Relaxed crystal structures

MgFe2O4 (Cmcm), relaxed in HSE06:
{"group": "Cmcm", "cell": {"a": 2.885, "b": 9.57, "c": 9.815}, "sites": [["Mg", "4c", 0, 0.1147, 0.25], ["Fe", "8f", 0, 0.3681, 0.076], ["O", "4a", 0, 0, 0], ["O", "4c", 0, 0.4628, 0.25], ["O", "8f", 0, 0.2716, 0.6149]]}

CoFe2O4 (Imma), relaxed in HSE06:
{"group": "Imma", "cell": {"a": 5.935, "b": 5.893, "c": 8.398}, "sites": [["Fe", "4e", 0, 0.25, 0.1195], ["Co", "4b", 0, 0, 0.5], ["Fe", "4d", 0.25, 0.25, 0.75], ["O", "8h", 0, 0.9852, 0.2488], ["O", "8i", 0.2561, 0.25, 0.9889]]}

CsCo2O4 (I-4), relaxed in HSE06:
{"group": "I-4", "cell": {"a": 5.851, "c": 7.919}, "sites": [["Cs", "2b", 0, 0, 0.5], ["Co", "2a", 0, 0, 0], ["Co", "2c", 0, 0.5, 0.25], ["O", "8g", 0.0448, 0.2411, 0.1289]]}

CsFe2O4 (P1), relaxed in HSE06:
{"group": "P1", "cell": {"a": 5.587, "b": 5.726, "c": 5.75, "alpha": 62.14, "beta": 62.58, "gamma": 63.05}, "sites": [["Cs", "1a", 0, 0, 0], ["Fe", "1a", 0.2394, 0.2734, 0.2702], ["Fe", "1a", 0.4955, 0.5282, 0.5259], ["O", "1a", 0.2707, 0.4343, 0.4425], ["O", "1a", 0.4022, 0.9039, 0.3923], ["O", "1a", 0.4103, 0.3904, 0.9003], ["O", "1a", 0.8715, 0.3685, 0.3509]]}

MnFe2O4 (Imma), relaxed in HSE06:
{"group": "Imma", "cell": {"a": 5.995, "b": 5.971, "c": 8.507}, "sites": [["Fe", "4e", 0, 0.25, 0.117], ["Mn", "4b", 0, 0, 0.5], ["Fe", "4d", 0.25, 0.25, 0.75], ["O", "8h", 0, 0.9847, 0.2471], ["O", "8i", 0.2503, 0.25, 0.9861]]}

MnFe2O4 (R3m), relaxed in HSE06:
{"group": "R3m", "cell": {"a": 5.981, "c": 14.85}, "sites": [["Mn", "3a", 0, 0, 0], ["Mn", "3a", 0, 0, 0.3777], ["Fe", "3a", 0, 0, 0.6223], ["Fe", "9b", 0.5029, 0.4971, 0.4997], ["O", "3a", 0, 0, 0.2415], ["O", "3a", 0, 0, 0.756], ["O", "9b", 0.1555, 0.8445, 0.0943], ["O", "9b", 0.8381, 0.1619, 0.9114]]}

CuFe2O4 (Imma), relaxed in HSE06:
{"group": "Imma", "cell": {"a": 6.005, "b": 6.066, "c": 8.065}, "sites": [["Cu", "4c", 0.25, 0.25, 0.25], ["Fe", "4a", 0, 0, 0], ["Fe", "4e", 0, 0.25, 0.6228], ["O", "8h", 0, 0.0041, 0.7588], ["O", "8i", 0.2337, 0.25, 0.0098]]}

CuFe2O4 (Imma), relaxed in HSE06:
{"group": "Imma", "cell": {"a": 5.805, "b": 5.758, "c": 8.833}, "sites": [["Fe", "4e", 0, 0.25, 0.1096], ["Cu", "4b", 0, 0, 0.5], ["Fe", "4d", 0.25, 0.25, 0.75], ["O", "8h", 0, 0.9862, 0.2329], ["O", "8i", 0.2681, 0.25, 0.9846]]}

MnFe2O4 (P-1), relaxed in r2SCAN+U:
{"group": "P-1", "cell": {"a": 5.907, "b": 5.975, "c": 6.009, "alpha": 59.68, "beta": 61.01, "gamma": 89.45}, "sites": [["Mn", "1e", 0.5, 0.5, 0], ["Mn", "1d", 0.5, 0, 0], ["Fe", "1h", 0.5, 0.5, 0.5], ["Fe", "1g", 0, 0.5, 0.5], ["Fe", "2i", 0.8848, 0.1394, 0.2437], ["O", "2i", 0.7713, 0.7535, 0.4811], ["O", "2i", 0.7551, 0.263, 0.5023], ["O", "2i", 0.2745, 0.2773, 0.9907], ["O", "2i", 0.7476, 0.278, 0.9788]]}

RbCo2O4 (I-4), relaxed in HSE06:
{"group": "I-4", "cell": {"a": 5.732, "c": 7.655}, "sites": [["Rb", "2b", 0, 0, 0.5], ["Co", "2a", 0, 0, 0], ["Co", "2c", 0, 0.5, 0.25], ["O", "8g", 0.0822, 0.2378, 0.1325]]}
